Relaxed structures from a DFT study of these cases:
- (1-ethyl-1,4-cyclohexadiene)(ethylbenzene)ruthenium adsorbed on hydroxylated monoclinic ZrO2(-111), with 4.5 bridging OH per nm²
- the reaction O-H* + Ru(PhEt)(Et-chd) → O-Ru(PhEt)(Et-chd·H)* (Ru(PhEt)(Et-chd) = (1-ethyl-1,4-cyclohexadiene)(ethylbenzene)ruthenium) on hydroxylated monoclinic ZrO2(-111), with 4.5 bridging OH per nm²
- the reaction O-H* + Ru(PhEt)(Et-chd) → O-Ru(Et-chd)(PhEt·H)* (Ru(PhEt)(Et-chd) = (1-ethyl-1,4-cyclohexadiene)(ethylbenzene)ruthenium) on hydroxylated monoclinic ZrO2(-111), with 4.5 bridging OH per nm²
- the reaction Ru(PhEt)(Et-chd) → Ru(PhEt)* + Et-chd (Ru(PhEt)(Et-chd) = (1-ethyl-1,4-cyclohexadiene)(ethylbenzene)ruthenium) on hydroxylated monoclinic ZrO2(-111), with 4.5 bridging OH per nm²

They can include metastable forms and reference structures, such as a clean host or a free molecule. Learned potentials proposed many of the starting structures, and made any amorphous part.

A slab (C16H34O78RuZr36), relaxed in r2SCAN+rVV10 with the first 45 atoms held:
165
Lattice="11.9703 0 0 -4.9808 11.1149 0 0 0 32.5" pbc="T T F"
H 0.136 2.003 6.001
H 6.455 5.707 6.001
H 0.808 9.414 6
H 7.439 2.71 6.131
H 1.79 6.416 6.131
H -3.862 10.115 6.135
O -0.314 2.757 6.399
O 6.005 6.461 6.4
O 0.357 10.167 6.4
O 7.946 3.331 6.665
O 2.297 7.037 6.664
O -3.355 10.739 6.665
O 10.665 0.424 7.316
O 5.014 4.129 7.315
O -0.636 7.834 7.316
O 4.15 0.677 7.63
O 8.146 0.699 7.563
Zr 9.684 2.355 7.648
O -1.501 4.382 7.631
O 2.496 4.404 7.561
Zr 4.033 6.059 7.648
O -3.154 8.109 7.562
O 4.819 8.087 7.63
Zr -1.617 9.764 7.648
Zr 3.741 2.632 8.046
Zr -1.91 6.337 8.046
Zr 4.411 10.042 8.046
Zr 6.226 0.108 8.101
Zr 0.575 3.813 8.1
Zr 6.894 7.518 8.101
O 1.75 2.014 8.175
O 8.07 5.719 8.178
O 2.42 9.424 8.178
Zr 0.501 0.4 8.405
Zr 6.821 4.106 8.405
Zr 1.17 7.811 8.405
O 5.89 2.14 8.743
O 0.24 5.845 8.743
O 6.559 9.55 8.743
O -0.659 2.231 9.026
O 5.661 5.936 9.027
O 0.01 9.641 9.027
O 8.57 3.07 9.241
O 2.919 6.775 9.241
O -2.731 10.48 9.24
O 3.797 3.009 9.989
O -1.852 6.72 9.986
O 4.466 10.424 9.993
O 6.69 0.197 10.323
O 1.036 3.898 10.314
O 7.351 7.609 10.319
O 0.242 0.316 10.545
O 6.561 4.018 10.546
O 0.911 7.725 10.547
Zr 5.564 2.029 10.845
Zr -0.088 5.734 10.843
Zr 6.224 9.446 10.854
O 4.247 0.464 11.009
O -1.405 4.17 11.005
O 4.914 7.874 11.018
Zr -0.283 2.34 11.167
Zr 6.036 6.046 11.168
Zr 0.389 9.751 11.17
Zr 8.619 3.56 11.259
Zr 2.967 7.257 11.263
Zr -2.68 10.967 11.259
O 9.742 1.731 11.419
O 4.09 5.427 11.413
O -1.557 9.136 11.42
Zr 8.434 0.157 11.6
Zr 2.775 3.861 11.585
Zr -2.877 7.57 11.579
O 1.778 1.873 11.883
O 8.093 5.585 11.877
O 2.448 9.283 11.887
O 7.305 1.995 12.119
O 1.648 5.692 12.109
O -3.996 9.409 12.108
O 4.543 2.88 12.444
O -1.113 6.582 12.438
O 5.213 10.301 12.459
O -0.213 2.852 13.188
O 6.087 6.523 13.196
O 0.44 10.247 13.195
O 8.987 3.682 13.391
O 3.338 7.344 13.391
O -2.305 11.074 13.395
O 8.088 0.044 13.708
O 2.448 3.751 13.691
O -3.204 7.459 13.681
Zr 1.527 1.779 14.019
Zr 7.842 5.491 14.02
Zr 2.195 9.181 14.018
O 0.268 0.182 14.266
Zr 7.764 2.089 14.316
O 6.588 3.883 14.27
Zr 2.114 5.785 14.327
O 0.933 7.583 14.251
Zr -3.539 9.496 14.313
Zr 4.599 3.258 14.384
Zr -1.054 6.967 14.375
Zr 5.264 10.671 14.422
O 9.84 1.548 14.732
Zr -1.351 3.556 14.767
O 4.183 5.213 14.816
Zr 4.97 7.243 14.786
O -1.466 8.925 14.798
O 6.518 8.88 14.813
Zr -0.679 10.947 14.788
O 5.843 1.49 14.874
O 0.188 5.196 14.867
O 3.32 1.76 15.121
O -2.332 5.475 15.119
O 3.994 9.143 15.084
O 0.379 2.559 15.769
O 6.713 6.274 15.771
O 1.062 9.962 15.763
O 8.66 3.132 16.04
O 2.979 6.848 16.033
O -2.656 10.545 16.038
H 0.886 3.185 16.297
H 7.219 6.918 16.277
H 1.599 10.593 16.256
H 1.891 0.201 16.422
H 8.207 3.885 16.438
H 2.528 7.618 16.4
H 11.327 0.717 16.867
H 8.92 1.173 17.277
C 5.722 11.053 17.299
C 9.32 0.202 17.549
H 7.339 9.653 17.634
C 6.28 9.845 17.76
C 3.497 10.318 18.122
H 2.447 10.53 18.28
C 5.447 8.897 18.419
H 3.231 7.138 18.526
H 1.213 8.62 18.597
C 4.038 9.092 18.555
H 5.885 7.988 18.819
C 3.212 8.007 19.194
H 8.416 2.485 19.347
C 1.773 8.385 19.505
Ru 5.216 10.809 19.489
H 10.887 2.412 19.661
H 1.263 7.559 20.002
H 3.723 7.691 20.109
H 7.36 1.404 20.249
H 1.726 9.254 20.166
C 8.231 2.062 20.341
C 10.737 1.597 20.364
H 0.869 1.235 20.659
C 9.425 1.263 20.778
H 7.035 3.754 21.014
H 7.339 9.958 21.123
C -0.075 1.065 21.181
C 6.557 10.709 21.161
C 7.912 3.186 21.33
H 8.754 3.875 21.416
C 5.246 10.366 21.583
H 5.012 9.347 21.879
C 9.328 0.389 22.017
H 8.301 0.04 22.146
H 0.017 1.506 22.188
H 7.709 2.785 22.326
H 9.629 0.887 22.955

A slab (C8H22O78RuZr36), relaxed in r2SCAN+rVV10 with the first 45 atoms held:
145
Lattice="11.9703 0 0 -4.9808 11.1149 0 0 0 32.5" pbc="T T F"
H 0.136 2.003 6.001
H 6.455 5.707 6.001
H 0.808 9.414 6
H 7.439 2.71 6.131
H 1.79 6.416 6.131
H -3.862 10.115 6.135
O -0.314 2.757 6.399
O 6.005 6.461 6.4
O 0.357 10.167 6.4
O 7.946 3.331 6.665
O 2.297 7.037 6.664
O -3.355 10.739 6.665
O 10.665 0.424 7.316
O 5.014 4.129 7.315
O -0.636 7.834 7.316
O 4.15 0.677 7.63
O 8.146 0.699 7.563
Zr 9.684 2.355 7.648
O -1.501 4.382 7.631
O 2.496 4.404 7.561
Zr 4.033 6.059 7.648
O -3.154 8.109 7.562
O 4.819 8.087 7.63
Zr -1.617 9.764 7.648
Zr 3.741 2.632 8.046
Zr -1.91 6.337 8.046
Zr 4.411 10.042 8.046
Zr 6.226 0.108 8.101
Zr 0.575 3.813 8.1
Zr 6.894 7.518 8.101
O 1.75 2.014 8.175
O 8.07 5.719 8.178
O 2.42 9.424 8.178
Zr 0.501 0.4 8.405
Zr 6.821 4.106 8.405
Zr 1.17 7.811 8.405
O 5.89 2.14 8.743
O 0.24 5.845 8.743
O 6.559 9.55 8.743
O -0.659 2.231 9.026
O 5.661 5.936 9.027
O 0.01 9.641 9.027
O 8.57 3.07 9.241
O 2.919 6.775 9.241
O -2.731 10.48 9.24
O 3.795 3.014 9.994
O -1.856 6.712 9.988
O 4.461 10.419 9.988
O 6.68 0.195 10.324
O 1.034 3.888 10.314
O 7.356 7.603 10.31
O 0.243 0.315 10.544
O 6.563 4.02 10.543
O 0.913 7.726 10.544
Zr -0.077 5.728 10.843
Zr 6.228 9.436 10.839
Zr 5.549 2.039 10.859
O 4.245 0.464 11.036
O -1.404 4.171 11.03
O 4.914 7.876 11.032
Zr 6.045 6.041 11.15
Zr -0.281 2.34 11.164
Zr 0.389 9.744 11.162
Zr 8.618 3.553 11.262
Zr 2.961 7.246 11.281
Zr -2.685 10.961 11.26
O 9.734 1.728 11.414
O 4.103 5.436 11.43
O -1.563 9.136 11.407
Zr 8.415 0.164 11.584
Zr 2.78 3.876 11.605
Zr -2.874 7.568 11.583
O 1.779 1.87 11.893
O 8.103 5.573 11.887
O 2.447 9.274 11.898
O 7.296 2.003 12.123
O 1.651 5.689 12.093
O -4.006 9.4 12.112
O -1.082 6.622 12.435
O 5.221 10.319 12.428
O 4.554 2.905 12.464
O -0.233 2.806 13.186
O 6.126 6.555 13.163
O 0.446 10.197 13.194
O 8.966 3.657 13.411
O 3.299 7.36 13.443
O -2.342 11.038 13.396
O 8.082 0.049 13.68
O 2.463 3.747 13.7
O -3.204 7.45 13.684
Zr 1.513 1.791 14.018
Zr 7.838 5.487 14.035
Zr 2.188 9.186 14.041
Zr -3.504 9.482 14.337
O 0.287 0.175 14.402
Zr 7.761 2.078 14.35
Zr 4.584 3.228 14.439
O 6.591 3.874 14.38
Zr -1.053 6.934 14.377
Zr 5.265 10.69 14.358
Zr 2.109 5.746 14.472
O 0.962 7.561 14.525
Zr 5.058 7.355 14.707
O 5.822 1.459 14.818
O 9.828 1.506 14.807
Zr -1.354 3.563 14.776
O 0.131 5.135 14.766
O 4.274 5.267 14.805
O -1.45 8.899 14.786
O 6.506 8.898 14.771
Zr -0.675 10.94 14.772
O 3.308 1.699 15.079
O -2.348 5.477 15.129
O 4.003 9.218 15.104
O 0.309 2.543 15.786
O 6.688 6.324 15.756
O 1.013 9.98 15.793
H -0.074 1.732 16.142
O 8.701 3.133 16.064
O 3.266 6.963 16.121
O -2.575 10.5 16.065
H 0.68 9.174 16.206
H 6.304 5.604 16.28
H 8.289 3.914 16.448
H 1.979 0.156 16.452
Ru 3.529 5.003 16.745
H 2.934 7.654 16.702
H 4.823 2.322 17.11
H 2.327 2.409 17.185
C 4.331 3.155 17.605
C 2.909 3.173 17.677
H 0.99 6.827 17.761
H 1.185 4.318 18.323
C 2.265 4.257 18.321
H 6.2 3.961 18.424
C 5.123 4.077 18.369
C 3.062 5.313 18.839
C 1.04 6.895 18.852
C 4.489 5.152 18.961
H 3.119 7.416 19.102
H 0.734 7.898 19.153
H 0.304 6.196 19.252
C 2.445 6.59 19.359
H 5.066 5.923 19.462
H 2.439 6.555 20.455

A slab (C8H22O78RuZr36), relaxed in r2SCAN+rVV10 with the first 45 atoms held:
145
Lattice="11.9703 0 0 -4.9808 11.1149 0 0 0 32.5" pbc="T T F"
H 0.136 2.003 6.001
H 6.455 5.707 6.001
H 0.808 9.414 6
H 7.439 2.71 6.131
H 1.79 6.416 6.131
H -3.862 10.115 6.135
O -0.314 2.757 6.399
O 6.005 6.461 6.4
O 0.357 10.167 6.4
O 7.946 3.331 6.665
O 2.297 7.037 6.664
O -3.355 10.739 6.665
O 10.665 0.424 7.316
O 5.014 4.129 7.315
O -0.636 7.834 7.316
O 4.15 0.677 7.63
O 8.146 0.699 7.563
Zr 9.684 2.355 7.648
O -1.501 4.382 7.631
O 2.496 4.404 7.561
Zr 4.033 6.059 7.648
O -3.154 8.109 7.562
O 4.819 8.087 7.63
Zr -1.617 9.764 7.648
Zr 3.741 2.632 8.046
Zr -1.91 6.337 8.046
Zr 4.411 10.042 8.046
Zr 6.226 0.108 8.101
Zr 0.575 3.813 8.1
Zr 6.894 7.518 8.101
O 1.75 2.014 8.175
O 8.07 5.719 8.178
O 2.42 9.424 8.178
Zr 0.501 0.4 8.405
Zr 6.821 4.106 8.405
Zr 1.17 7.811 8.405
O 5.89 2.14 8.743
O 0.24 5.845 8.743
O 6.559 9.55 8.743
O -0.659 2.231 9.026
O 5.661 5.936 9.027
O 0.01 9.641 9.027
O 8.57 3.07 9.241
O 2.919 6.775 9.241
O -2.731 10.48 9.24
O 3.797 3.018 9.991
O -1.85 6.726 9.98
O 4.459 10.403 9.992
O 6.684 0.185 10.324
O 1.031 3.884 10.304
O 7.349 7.611 10.317
O 0.244 0.316 10.543
O 6.558 4.016 10.545
O 0.916 7.733 10.544
Zr -0.084 5.731 10.837
Zr 6.228 9.439 10.843
Zr 5.555 2.034 10.855
O 4.247 0.467 11.022
O -1.404 4.168 11.019
O 4.92 7.87 11.07
Zr -0.284 2.339 11.158
Zr 6.05 6.039 11.172
Zr 0.392 9.743 11.172
Zr 8.617 3.55 11.252
Zr 2.965 7.241 11.289
Zr -2.679 10.97 11.255
O 9.734 1.721 11.405
O 4.102 5.429 11.44
O -1.56 9.147 11.416
Zr 8.418 0.157 11.588
Zr 2.772 3.874 11.585
Zr -2.871 7.572 11.574
O 1.78 1.88 11.889
O 8.122 5.574 11.853
O 2.453 9.257 11.923
O 7.295 1.99 12.112
O 1.65 5.693 12.058
O -3.999 9.415 12.113
O -1.092 6.615 12.426
O 5.225 10.327 12.433
O 4.538 2.893 12.46
O -0.228 2.809 13.178
O 6.118 6.463 13.199
O 0.449 10.235 13.198
O 8.976 3.64 13.391
O -2.332 11.078 13.401
O 3.306 7.322 13.513
O 8.084 0.048 13.685
O 2.474 3.775 13.702
O -3.2 7.452 13.663
Zr 1.512 1.797 14.015
Zr 7.855 5.464 14.009
Zr 2.181 9.181 14.063
Zr 7.737 2.07 14.339
O 6.566 3.857 14.262
Zr -3.506 9.496 14.316
O 0.285 0.188 14.383
Zr 4.583 3.269 14.408
Zr 2.064 5.755 14.433
Zr -1.078 6.948 14.37
O 0.934 7.566 14.41
Zr 5.254 10.685 14.367
O 0.11 5.131 14.733
O 5.799 1.487 14.826
O 9.823 1.506 14.825
Zr -1.374 3.554 14.754
Zr 5.082 7.339 14.792
O -1.469 8.921 14.764
O 6.506 8.921 14.767
Zr -0.677 10.968 14.777
O 4.154 5.257 15.037
O 3.305 1.764 15.117
O -2.344 5.468 15.125
O 3.982 9.203 15.12
O 6.824 6.273 15.663
O 0.306 2.554 15.765
O 1.014 10.003 15.784
O 8.626 3.143 16.03
O -2.57 10.527 16.06
H -0.055 1.752 16.16
H 0.754 9.246 16.322
H 8.166 3.902 16.407
H 1.994 0.186 16.453
H 7.017 6.484 16.577
H 0.178 7.301 16.634
Ru 3.264 5.678 16.907
O 4.686 7.271 16.872
H 2.348 2.888 16.972
H 4.218 8.092 17.061
H 0.565 4.57 17.156
H -0.994 6.264 17.471
C 2.521 3.757 17.59
C -0.36 7.147 17.577
C 1.491 4.737 17.685
H -1.008 8.006 17.761
H 4.407 2.999 18.406
C 3.698 3.82 18.408
C 1.717 5.923 18.437
C 0.676 6.982 18.68
H 1.191 7.933 18.847
C 3.002 6.049 19.03
C 3.929 4.961 19.147
H 3.251 6.995 19.5
H 0.166 6.747 19.623
H 4.845 5.09 19.71

A slab (H12O78Zr36), relaxed in r2SCAN+rVV10 with the first 45 atoms held:
126
Lattice="11.9703 0 0 -4.9808 11.1149 0 0 0 32.5" pbc="T T F"
H 0.136 2.003 6.001
H 6.455 5.707 6.001
H 0.808 9.414 6
H 7.439 2.71 6.131
H 1.79 6.416 6.131
H -3.862 10.115 6.135
O -0.314 2.757 6.399
O 6.005 6.461 6.4
O 0.357 10.167 6.4
O 7.946 3.331 6.665
O 2.297 7.037 6.664
O -3.355 10.739 6.665
O 10.665 0.424 7.316
O 5.014 4.129 7.315
O -0.636 7.834 7.316
O 4.15 0.677 7.63
O 8.146 0.699 7.563
Zr 9.684 2.355 7.648
O -1.501 4.382 7.631
O 2.496 4.404 7.561
Zr 4.033 6.059 7.648
O -3.154 8.109 7.562
O 4.819 8.087 7.63
Zr -1.617 9.764 7.648
Zr 3.741 2.632 8.046
Zr -1.91 6.337 8.046
Zr 4.411 10.042 8.046
Zr 6.226 0.108 8.101
Zr 0.575 3.813 8.1
Zr 6.894 7.518 8.101
O 1.75 2.014 8.175
O 8.07 5.719 8.178
O 2.42 9.424 8.178
Zr 0.501 0.4 8.405
Zr 6.821 4.106 8.405
Zr 1.17 7.811 8.405
O 5.89 2.14 8.743
O 0.24 5.845 8.743
O 6.559 9.55 8.743
O -0.659 2.231 9.026
O 5.661 5.936 9.027
O 0.01 9.641 9.027
O 8.57 3.07 9.241
O 2.919 6.775 9.241
O -2.731 10.48 9.24
O 3.806 3.001 9.985
O -1.851 6.713 9.989
O 4.456 10.401 9.991
O 6.683 0.187 10.324
O 1.032 3.902 10.309
O 7.348 7.61 10.327
O 0.234 0.308 10.539
O 6.557 4.017 10.55
O 0.92 7.726 10.545
Zr -0.107 5.738 10.833
Zr 6.232 9.445 10.846
Zr 5.566 2.028 10.857
O 4.25 0.465 11.033
O -1.404 4.172 11.023
O 4.921 7.872 11.061
Zr -0.29 2.334 11.163
Zr 6.049 6.039 11.201
Zr 0.387 9.743 11.176
Zr 8.612 3.555 11.26
Zr 2.986 7.27 11.272
Zr -2.683 10.963 11.258
O 9.732 1.724 11.404
O 4.08 5.433 11.437
O -1.564 9.14 11.403
Zr 2.783 3.84 11.546
Zr 8.419 0.157 11.593
Zr -2.876 7.573 11.592
O 1.768 1.863 11.865
O 8.127 5.576 11.859
O 2.444 9.268 11.914
O 7.295 1.993 12.112
O 1.648 5.701 12.099
O -4 9.413 12.118
O -1.064 6.637 12.444
O 5.215 10.324 12.432
O 4.542 2.896 12.451
O -0.238 2.8 13.181
O 6.107 6.44 13.216
O 0.423 10.194 13.21
O 8.971 3.647 13.397
O -2.338 11.074 13.4
O 3.294 7.356 13.495
O 2.43 3.719 13.623
O 8.072 0.054 13.684
O -3.204 7.45 13.669
Zr 1.504 1.775 14.019
Zr 7.85 5.469 14.026
Zr 2.167 9.178 14.07
Zr 2.056 5.717 14.185
Zr 7.727 2.084 14.337
O 6.543 3.867 14.261
Zr -3.527 9.492 14.33
O 0.266 0.177 14.365
Zr 4.552 3.309 14.402
Zr -1.057 6.958 14.398
Zr 5.239 10.673 14.375
O 0.973 7.536 14.511
O 0.157 5.125 14.732
O 9.815 1.505 14.828
Zr -1.362 3.546 14.771
O -1.474 8.922 14.77
O 6.486 8.918 14.765
Zr -0.688 10.971 14.795
O 5.799 1.506 14.861
Zr 5.052 7.318 14.897
O 3.938 5.26 14.98
O 3.306 1.783 15.099
O -2.31 5.469 15.118
O 3.945 9.212 15.138
O 6.824 6.256 15.678
O 0.338 2.572 15.764
O 1.028 10.025 15.775
O 8.623 3.153 16.025
O -2.58 10.554 16.043
H 0.024 1.807 16.259
H 1.537 10.608 16.347
H 8.178 3.904 16.433
H 2.002 0.209 16.462
H 6.866 6.36 16.631
O 4.735 7.248 16.881
H 4.269 8.01 17.234

A slab (C16H34O78RuZr36), relaxed in r2SCAN+rVV10 with the first 45 atoms held:
165
Lattice="11.9703 0 0 -4.9808 11.1149 0 0 0 32.5" pbc="T T F"
H 0.136 2.003 6.001
H 6.455 5.707 6.001
H 0.808 9.414 6
H 7.439 2.71 6.131
H 1.79 6.416 6.131
H -3.862 10.115 6.135
O -0.314 2.757 6.399
O 6.005 6.461 6.4
O 0.357 10.167 6.4
O 7.946 3.331 6.665
O 2.297 7.037 6.664
O -3.355 10.739 6.665
O 10.665 0.424 7.316
O 5.014 4.129 7.315
O -0.636 7.834 7.316
O 4.15 0.677 7.63
O 8.146 0.699 7.563
Zr 9.684 2.355 7.648
O -1.501 4.382 7.631
O 2.496 4.404 7.561
Zr 4.033 6.059 7.648
O -3.154 8.109 7.562
O 4.819 8.087 7.63
Zr -1.617 9.764 7.648
Zr 3.741 2.632 8.046
Zr -1.91 6.337 8.046
Zr 4.411 10.042 8.046
Zr 6.226 0.108 8.101
Zr 0.575 3.813 8.1
Zr 6.894 7.518 8.101
O 1.75 2.014 8.175
O 8.07 5.719 8.178
O 2.42 9.424 8.178
Zr 0.501 0.4 8.405
Zr 6.821 4.106 8.405
Zr 1.17 7.811 8.405
O 5.89 2.14 8.743
O 0.24 5.845 8.743
O 6.559 9.55 8.743
O -0.659 2.231 9.026
O 5.661 5.936 9.027
O 0.01 9.641 9.027
O 8.57 3.07 9.241
O 2.919 6.775 9.241
O -2.731 10.48 9.24
O 3.797 3.009 9.986
O -1.852 6.721 9.982
O 4.46 10.417 9.992
O 6.687 0.191 10.323
O 1.035 3.898 10.31
O 7.349 7.609 10.315
O 0.242 0.316 10.545
O 6.557 4.016 10.543
O 0.91 7.728 10.549
Zr 5.565 2.03 10.845
Zr -0.083 5.727 10.83
Zr 6.227 9.444 10.84
O 4.254 0.461 11.025
O -1.404 4.164 11.002
O 4.91 7.878 11.016
Zr -0.287 2.334 11.17
Zr 6.026 6.043 11.163
Zr 0.394 9.747 11.188
Zr 8.621 3.553 11.255
Zr 2.959 7.285 11.283
Zr -2.673 10.973 11.269
O 9.74 1.72 11.426
O 4.083 5.439 11.424
O -1.554 9.133 11.437
Zr 8.416 0.141 11.602
Zr 2.774 3.866 11.575
Zr -2.885 7.568 11.569
O 1.78 1.877 11.88
O 8.087 5.577 11.872
O 2.424 9.291 11.929
O 7.306 1.994 12.112
O 1.644 5.696 12.11
O -3.997 9.413 12.104
O 4.541 2.9 12.427
O -1.128 6.56 12.415
O 5.219 10.295 12.442
O -0.211 2.844 13.191
O 6.084 6.532 13.19
O 0.448 10.257 13.236
O 8.99 3.67 13.389
O 3.334 7.36 13.409
O -2.311 11.094 13.409
O 8.101 0.052 13.706
O 2.453 3.751 13.685
O -3.229 7.448 13.663
Zr 1.545 1.778 14.028
Zr 7.841 5.489 14.014
O 0.922 7.568 14.239
Zr 2.118 9.232 14.164
O 0.274 0.187 14.291
Zr 7.778 2.094 14.31
O 6.59 3.894 14.298
Zr 2.127 5.788 14.304
Zr -1.059 6.954 14.33
Zr -3.53 9.505 14.289
Zr 4.594 3.256 14.369
Zr 5.272 10.671 14.376
O 5.824 1.504 14.744
O -1.495 8.913 14.706
O 9.86 1.532 14.763
Zr -1.34 3.538 14.776
O 4.179 5.224 14.825
Zr 4.965 7.25 14.768
Zr -0.622 10.942 14.848
O 0.205 5.193 14.888
O 6.518 8.901 14.858
O -2.32 5.476 15.109
O 4.008 9.169 15.116
O 3.324 1.778 15.167
O 0.398 2.571 15.779
O 6.719 6.29 15.767
O 0.96 9.964 15.858
O 8.689 3.151 16.026
O 2.973 6.867 16.036
O -2.636 10.501 16.06
H 8.064 0.089 16.195
H 0.921 3.242 16.232
H 7.224 6.985 16.203
H 1.89 0.155 16.425
H 8.241 3.919 16.4
H 2.504 7.611 16.439
H -1.577 8.423 16.641
H 6.31 1.422 16.811
H 0.118 6.533 16.769
C 8.08 0.256 17.271
H 9.038 0.741 17.498
C -1.013 8.249 17.548
C -0.016 7.233 17.592
H 3.669 9.25 17.562
C 6.894 1.137 17.685
H 2.316 5.838 17.914
H 4.103 1.119 18.042
Ru 0.905 9.431 18.03
C 3.032 10.036 17.954
H 7.26 2.062 18.147
H 0.293 4.431 18.457
H -2.033 9.865 18.521
C -1.252 9.124 18.608
C 6.025 0.394 18.67
H 5.317 3.188 18.657
C 0.807 7.108 18.708
C 1.774 5.972 18.852
C 4.715 1.108 18.953
C 1.032 4.682 19.222
H 1.729 3.847 19.304
C 2.613 9.964 19.286
C 4.905 2.549 19.44
H 2.513 6.212 19.622
H 4.14 0.563 19.708
C 0.629 8.069 19.749
C -0.39 9.05 19.731
H 3.951 2.979 19.751
C 6.911 0.056 19.874
H 2.968 9.154 19.914
H 7.603 0.863 20.167
H 0.503 4.78 20.172
H 5.583 2.592 20.296
H 1.281 8.017 20.613
H -0.515 9.71 20.577
H 1.35 10.899 20.76

A slab (C8H22O78RuZr36), relaxed in r2SCAN+rVV10 with the first 45 atoms held:
145
Lattice="11.9703 0 0 -4.9808 11.1149 0 0 0 32.5" pbc="T T F"
H 0.136 2.003 6.001
H 6.455 5.707 6.001
H 0.808 9.414 6
H 7.439 2.711 6.131
H 1.79 6.416 6.131
H -3.862 10.115 6.135
O -0.314 2.757 6.399
O 6.005 6.461 6.4
O 0.357 10.167 6.4
O 7.946 3.331 6.665
O 2.297 7.037 6.664
O -3.355 10.739 6.665
O 10.665 0.424 7.316
O 5.014 4.129 7.315
O -0.636 7.834 7.316
O 4.149 0.677 7.63
O 8.146 0.699 7.563
Zr 9.684 2.355 7.648
O -1.501 4.382 7.631
O 2.496 4.404 7.561
Zr 4.033 6.059 7.648
O -3.155 8.109 7.562
O 4.819 8.087 7.63
Zr -1.617 9.764 7.648
Zr 3.741 2.632 8.046
Zr -1.91 6.337 8.046
Zr 4.411 10.042 8.046
Zr 6.226 0.108 8.101
Zr 0.575 3.813 8.1
Zr 6.894 7.518 8.101
O 1.751 2.014 8.175
O 8.07 5.719 8.178
O 2.42 9.424 8.178
Zr 0.501 0.4 8.405
Zr 6.821 4.106 8.405
Zr 1.17 7.811 8.405
O 5.89 2.14 8.743
O 0.24 5.845 8.743
O 6.559 9.55 8.743
O -0.659 2.231 9.026
O 5.661 5.936 9.027
O 0.01 9.641 9.027
O 8.57 3.07 9.241
O 2.919 6.775 9.241
O -2.731 10.48 9.241
O 3.793 3.012 9.989
O -1.851 6.721 9.993
O 4.466 10.422 9.985
O 6.683 0.195 10.309
O 1.033 3.9 10.325
O 7.354 7.597 10.314
O 0.244 0.317 10.546
O 6.561 4.021 10.545
O 0.913 7.727 10.544
Zr 5.555 2.029 10.841
Zr 6.241 9.435 10.844
Zr -0.1 5.744 10.86
O 4.243 0.464 11.023
O -1.404 4.168 11.021
O 4.915 7.877 11.015
Zr -0.281 2.337 11.165
Zr 6.04 6.047 11.165
Zr 0.39 9.749 11.153
Zr 8.617 3.556 11.257
Zr 2.971 7.261 11.258
Zr -2.687 10.953 11.28
O 9.741 1.727 11.411
O 4.087 5.431 11.416
O -1.546 9.139 11.432
Zr 8.426 0.161 11.575
Zr 2.769 3.867 11.587
Zr -2.868 7.577 11.6
O 1.778 1.866 11.899
O 8.102 5.58 11.883
O 2.446 9.286 11.882
O 7.294 1.991 12.103
O 1.65 5.708 12.118
O -3.998 9.395 12.095
O 4.542 2.89 12.441
O 5.218 10.312 12.432
O -1.1 6.592 12.468
O -0.225 2.812 13.199
O 6.085 6.525 13.184
O 0.46 10.272 13.182
O 8.98 3.63 13.383
O 3.343 7.375 13.399
O -2.317 11.062 13.436
O 8.097 0.052 13.682
O 2.442 3.766 13.692
O -3.173 7.461 13.692
Zr 1.523 1.769 14.035
Zr 7.843 5.489 14.01
Zr 2.198 9.189 14.021
Zr 7.781 2.088 14.313
O 6.592 3.893 14.29
Zr 2.112 5.802 14.328
O 0.931 7.596 14.277
O 0.273 0.173 14.382
Zr 4.597 3.296 14.372
Zr -1.062 6.951 14.443
Zr -3.556 9.464 14.433
Zr 5.26 10.663 14.37
Zr -0.604 11.042 14.733
O 5.842 1.508 14.848
O 9.837 1.514 14.798
Zr -1.353 3.513 14.78
O 4.188 5.234 14.816
Zr 4.974 7.257 14.783
O 6.445 8.882 14.78
O 0.202 5.201 14.894
O -1.385 8.982 14.864
O 3.333 1.798 15.113
O -2.32 5.398 15.069
O 3.971 9.189 15.134
O 6.769 6.349 15.739
O 0.405 2.59 15.78
O 1.089 10.019 15.755
O 8.635 3.112 16.042
O 2.995 6.858 16.041
H 7.34 7.072 16.063
O -2.55 10.643 16.1
H 0.904 3.289 16.217
H 1.623 10.63 16.273
H 8.158 3.865 16.409
H 2.552 7.633 16.405
H 1.995 0.188 16.648
Ru -2.189 8.697 16.777
H -0.705 6.122 17.064
H 6.505 9.259 17.325
H 8.81 5.995 17.39
C -1.21 6.929 17.59
C -2.619 6.843 17.788
H 0.655 7.932 18.138
H 6.779 6.94 18.239
C -0.424 7.938 18.237
C 6.393 9.052 18.392
C -3.305 7.884 18.475
H 5.333 8.911 18.61
C 7.189 7.806 18.766
C -2.511 8.985 18.896
C -1.077 8.968 18.886
H 6.725 9.933 18.944
H -3.014 9.848 19.32
H -0.523 9.795 19.313
H 7.065 7.601 19.836
